Relaxed structures: Y4CS3

Films of Y4CS3 with (100) faces were cut to different thicknesses. Each has the bulk's composition, and bare surfaces. The in-plane lattice was held at the bulk's, and all atoms relaxed.

Y4CS3 (I4/mmm), relaxed in r2SCAN+D3(BJ):
{"group": "I4/mmm", "cell": {"a": 5.416, "c": 10.851}, "sites": [["C", "2a", 0, 0, 0], ["S", "2b", 0, 0, 0.5], ["S", "4d", 0, 0.5, 0.25], ["Y", "4c", 0, 0.5, 0], ["Y", "4e", 0, 0, 0.2239]]}

The (100) surface of Y4CS3 (I4/mmm), 5.4 Å film, relaxed in r2SCAN:
16
Lattice="10.9033 0 0 0 5.4408 0 0 0 15.6881" pbc="T T F"
S 0 2.72 6.098
S 2.801 0 6.281
S 8.102 0 6.281
Y 0 0 6.495
Y 3.068 2.72 6.65
Y 7.835 2.72 6.65
Y 5.452 0 6.861
C 5.452 2.72 6.907
C 0 0 8.781
Y 0 2.72 8.827
Y 2.384 0 9.038
Y 8.52 0 9.038
Y 5.452 2.72 9.193
S 2.651 2.72 9.407
S 8.253 2.72 9.407
S 5.452 0 9.59

The (100) surface of Y4CS3 (I4/mmm), 5.4 Å film, relaxed in PBEsol:
16
Lattice="10.7668 0 0 0 5.3757 0 0 0 15.6881" pbc="T T F"
S 0 2.688 6.124
S 2.76 0 6.293
S 8.007 0 6.293
Y 0 0 6.511
Y 3.005 2.688 6.666
Y 7.762 2.688 6.666
Y 5.383 0 6.856
C 5.383 2.688 6.898
C 0 0 8.79
Y 0 2.688 8.832
Y 2.379 0 9.022
Y 8.388 0 9.022
Y 5.383 2.688 9.177
S 2.624 2.688 9.396
S 8.143 2.688 9.396
S 5.383 0 9.564

The (100) surface of Y4CS3 (I4/mmm), 5.4 Å film, relaxed in r2SCAN+D3(BJ):
16
Lattice="10.8512 0 0 0 5.4166 0 0 0 15.6881" pbc="T T F"
S 0 2.708 6.1
S 2.785 0 6.278
S 8.066 0 6.278
Y 0 0 6.498
Y 3.044 2.708 6.65
Y 7.807 2.708 6.65
Y 5.426 0 6.856
C 5.426 2.708 6.903
C 0 0 8.785
Y 0 2.708 8.832
Y 2.381 0 9.038
Y 8.47 0 9.038
Y 5.426 2.708 9.19
S 2.641 2.708 9.41
S 8.21 2.708 9.41
S 5.426 0 9.588

The (100) surface of Y4CS3 (I4/mmm), 8.1 Å film, relaxed in r2SCAN:
24
Lattice="10.9033 0 0 0 5.4408 0 0 0 18.3761" pbc="T T F"
S 2.73 0 6.281
S 8.174 0 6.281
S 0 2.72 6.358
Y 5.452 0 6.591
Y 3.054 2.72 6.551
Y 7.85 2.72 6.551
C 5.452 2.72 6.691
Y 0 0 6.79
C 0 0 9.188
Y 2.553 0 9.188
S 5.452 0 9.188
Y 8.35 0 9.188
Y 0 2.72 9.188
S 2.726 2.72 9.188
Y 5.452 2.72 9.188
S 8.177 2.72 9.188
Y 0 0 11.586
C 5.452 2.72 11.685
Y 5.452 0 11.786
Y 3.054 2.72 11.825
Y 7.85 2.72 11.825
S 0 2.72 12.018
S 2.73 0 12.095
S 8.174 0 12.095

The (100) surface of Y4CS3 (I4/mmm), 8.1 Å film, relaxed in PBEsol:
24
Lattice="10.7668 0 0 0 5.3757 0 0 0 18.3761" pbc="T T F"
S 2.694 0 6.311
S 8.073 0 6.311
S 0 2.688 6.377
Y 5.383 0 6.619
Y 2.986 2.688 6.586
Y 7.781 2.688 6.586
C 5.383 2.688 6.718
Y 0 0 6.808
C 0 0 9.188
Y 2.529 0 9.188
S 5.383 0 9.188
Y 8.238 0 9.188
Y 0 2.688 9.188
S 2.692 2.688 9.188
Y 5.383 2.688 9.188
S 8.075 2.688 9.188
Y 0 0 11.568
C 5.383 2.688 11.658
Y 5.383 0 11.757
Y 2.986 2.688 11.79
Y 7.781 2.688 11.79
S 0 2.688 12
S 2.694 0 12.065
S 8.073 0 12.065

The (100) surface of Y4CS3 (I4/mmm), 8.1 Å film, relaxed in r2SCAN+D3(BJ):
24
Lattice="10.8512 0 0 0 5.4166 0 0 0 18.3761" pbc="T T F"
S 2.715 0 6.283
S 8.137 0 6.283
S 0 2.708 6.359
Y 5.426 0 6.593
Y 3.029 2.708 6.556
Y 7.822 2.708 6.556
C 5.426 2.708 6.694
Y 0 0 6.793
C 0 0 9.188
Y 2.542 0 9.188
S 5.426 0 9.188
Y 8.309 0 9.188
Y 0 2.708 9.188
S 2.713 2.708 9.188
Y 5.426 2.708 9.188
S 8.139 2.708 9.188
Y 0 0 11.583
C 5.426 2.708 11.682
Y 5.426 0 11.783
Y 3.029 2.708 11.82
Y 7.822 2.708 11.82
S 0 2.708 12.017
S 2.715 0 12.093
S 8.137 0 12.093

The (100) surface of Y4CS3 (I4/mmm), 10.8 Å film, relaxed in r2SCAN:
32
Lattice="10.9033 0 0 0 5.4408 0 0 0 21.0642" pbc="T T F"
S 2.752 0 6.279
S 8.151 0 6.279
S 0 2.72 6.299
Y 5.452 0 6.641
Y 3.08 2.72 6.553
Y 7.824 2.72 6.553
Y 0 0 6.739
C 5.452 2.72 6.738
C 0 0 9.085
Y 0 2.72 9.122
Y 2.506 0 9.184
S 5.452 0 9.25
Y 8.397 0 9.184
S 2.733 2.72 9.165
S 8.17 2.72 9.165
Y 5.452 2.72 9.265
Y 0 0 11.799
S 0 2.72 11.814
S 2.718 0 11.899
Y 5.452 0 11.942
S 8.185 0 11.899
Y 2.946 2.72 11.881
Y 7.958 2.72 11.881
C 5.452 2.72 11.979
C 0 0 14.326
Y 5.452 2.72 14.325
Y 0 2.72 14.423
Y 2.372 0 14.511
Y 8.531 0 14.511
S 5.452 0 14.765
S 2.699 2.72 14.785
S 8.204 2.72 14.785

The (100) surface of Y4CS3 (I4/mmm), 10.8 Å film, relaxed in PBEsol:
32
Lattice="10.7668 0 0 0 5.3757 0 0 0 21.0642" pbc="T T F"
S 2.715 0 6.319
S 8.052 0 6.319
S 0 2.688 6.339
Y 3.011 2.688 6.606
Y 7.756 2.688 6.606
Y 5.383 0 6.681
Y 0 0 6.776
C 5.383 2.688 6.783
C 0 0 9.11
Y 0 2.688 9.141
Y 2.492 0 9.197
Y 8.274 0 9.197
S 2.7 2.688 9.186
S 8.067 2.688 9.186
S 5.383 0 9.262
Y 5.383 2.688 9.28
Y 0 0 11.784
S 0 2.688 11.802
S 2.684 0 11.878
Y 5.383 0 11.923
S 8.083 0 11.878
Y 2.891 2.688 11.868
Y 7.876 2.688 11.868
C 5.383 2.688 11.954
C 0 0 14.281
Y 5.383 2.688 14.288
Y 0 2.688 14.383
Y 2.373 0 14.458
Y 8.394 0 14.458
S 5.383 0 14.725
S 2.669 2.688 14.745
S 8.098 2.688 14.745

The (100) surface of Y4CS3 (I4/mmm), 10.8 Å film, relaxed in r2SCAN+D3(BJ):
32
Lattice="10.8512 0 0 0 5.4166 0 0 0 21.0642" pbc="T T F"
S 2.736 0 6.285
S 8.115 0 6.285
S 0 2.708 6.308
Y 5.426 0 6.645
Y 3.055 2.708 6.563
Y 7.797 2.708 6.563
C 5.426 2.708 6.745
Y 0 0 6.751
C 0 0 9.095
Y 0 2.708 9.13
Y 2.5 0 9.189
Y 8.351 0 9.189
S 2.72 2.708 9.169
S 8.131 2.708 9.169
S 5.426 0 9.251
Y 5.426 2.708 9.27
Y 0 0 11.794
S 0 2.708 11.813
S 2.705 0 11.895
Y 5.426 0 11.934
S 8.146 0 11.895
Y 2.926 2.708 11.875
Y 7.926 2.708 11.875
C 5.426 2.708 11.969
C 0 0 14.319
Y 5.426 2.708 14.314
Y 0 2.708 14.419
Y 2.371 0 14.502
Y 8.48 0 14.502
S 5.426 0 14.756
S 2.69 2.708 14.779
S 8.162 2.708 14.779

The (100) surface of Y4CS3 (I4/mmm), 13.4 Å film, relaxed in r2SCAN:
40
Lattice="10.9033 0 0 0 5.4408 0 0 0 23.7523" pbc="T T F"
S 2.75 0 6.248
S 8.153 0 6.248
S 0 2.72 6.294
Y 3.063 2.72 6.521
Y 7.84 2.72 6.521
Y 5.452 0 6.587
Y 0 0 6.725
C 5.452 2.72 6.71
C 0 0 9.091
Y 2.479 0 9.129
Y 8.425 0 9.129
Y 0 2.72 9.121
S 5.452 0 9.195
S 2.722 2.72 9.164
Y 5.452 2.72 9.211
S 8.182 2.72 9.164
Y 0 0 11.876
S 2.721 0 11.876
Y 5.452 0 11.876
S 8.182 0 11.876
S 0 2.72 11.876
Y 2.989 2.72 11.876
C 5.452 2.72 11.876
Y 7.914 2.72 11.876
Y 5.452 2.72 14.541
Y 2.479 0 14.623
S 5.452 0 14.557
Y 8.425 0 14.623
Y 0 2.72 14.631
S 2.722 2.72 14.588
S 8.182 2.72 14.588
C 0 0 14.661
Y 0 0 17.027
C 5.452 2.72 17.042
Y 5.452 0 17.166
Y 3.063 2.72 17.231
Y 7.84 2.72 17.231
S 2.75 0 17.504
S 8.153 0 17.504
S 0 2.72 17.458

The (100) surface of Y4CS3 (I4/mmm), 13.4 Å film, relaxed in PBEsol:
40
Lattice="10.7668 0 0 0 5.3757 0 0 0 23.7523" pbc="T T F"
S 2.713 0 6.306
S 8.054 0 6.306
S 0 2.688 6.354
Y 5.383 0 6.645
Y 2.997 2.688 6.588
Y 7.77 2.688 6.588
Y 0 0 6.782
C 5.383 2.688 6.771
C 0 0 9.135
Y 2.468 0 9.164
S 5.383 0 9.224
Y 8.299 0 9.164
Y 0 2.688 9.16
S 2.688 2.688 9.197
Y 5.383 2.688 9.249
S 8.079 2.688 9.197
Y 0 0 11.876
S 2.687 0 11.876
Y 5.383 0 11.876
S 8.08 0 11.876
S 0 2.688 11.876
Y 2.924 2.688 11.876
C 5.383 2.688 11.876
Y 7.842 2.688 11.876
S 5.383 0 14.528
Y 5.383 2.688 14.503
C 0 0 14.617
Y 2.468 0 14.588
Y 8.299 0 14.588
Y 0 2.688 14.593
S 2.688 2.688 14.555
S 8.079 2.688 14.555
Y 0 0 16.97
C 5.383 2.688 16.982
Y 5.383 0 17.107
Y 2.997 2.688 17.164
Y 7.77 2.688 17.164
S 2.713 0 17.446
S 8.054 0 17.446
S 0 2.688 17.398

The (100) surface of Y4CS3 (I4/mmm), 13.4 Å film, relaxed in r2SCAN+D3(BJ):
40
Lattice="10.8512 0 0 0 5.4166 0 0 0 23.7523" pbc="T T F"
S 2.734 0 6.261
S 8.117 0 6.261
S 0 2.708 6.309
Y 3.039 2.708 6.537
Y 7.812 2.708 6.537
Y 5.426 0 6.598
Y 0 0 6.743
C 5.426 2.708 6.724
C 0 0 9.108
Y 2.473 0 9.141
Y 8.378 0 9.141
Y 0 2.708 9.134
S 5.426 0 9.203
S 2.709 2.708 9.175
Y 5.426 2.708 9.224
S 8.143 2.708 9.175
Y 0 0 11.876
S 2.708 0 11.876
Y 5.426 0 11.876
S 8.143 0 11.876
S 0 2.708 11.876
Y 2.967 2.708 11.876
C 5.426 2.708 11.876
Y 7.884 2.708 11.876
S 5.426 0 14.549
Y 5.426 2.708 14.529
C 0 0 14.645
Y 2.473 0 14.611
Y 8.378 0 14.611
Y 0 2.708 14.618
S 2.709 2.708 14.578
S 8.143 2.708 14.578
Y 0 0 17.009
C 5.426 2.708 17.028
Y 5.426 0 17.154
Y 3.039 2.708 17.215
Y 7.812 2.708 17.215
S 0 2.708 17.444
S 2.734 0 17.491
S 8.117 0 17.491
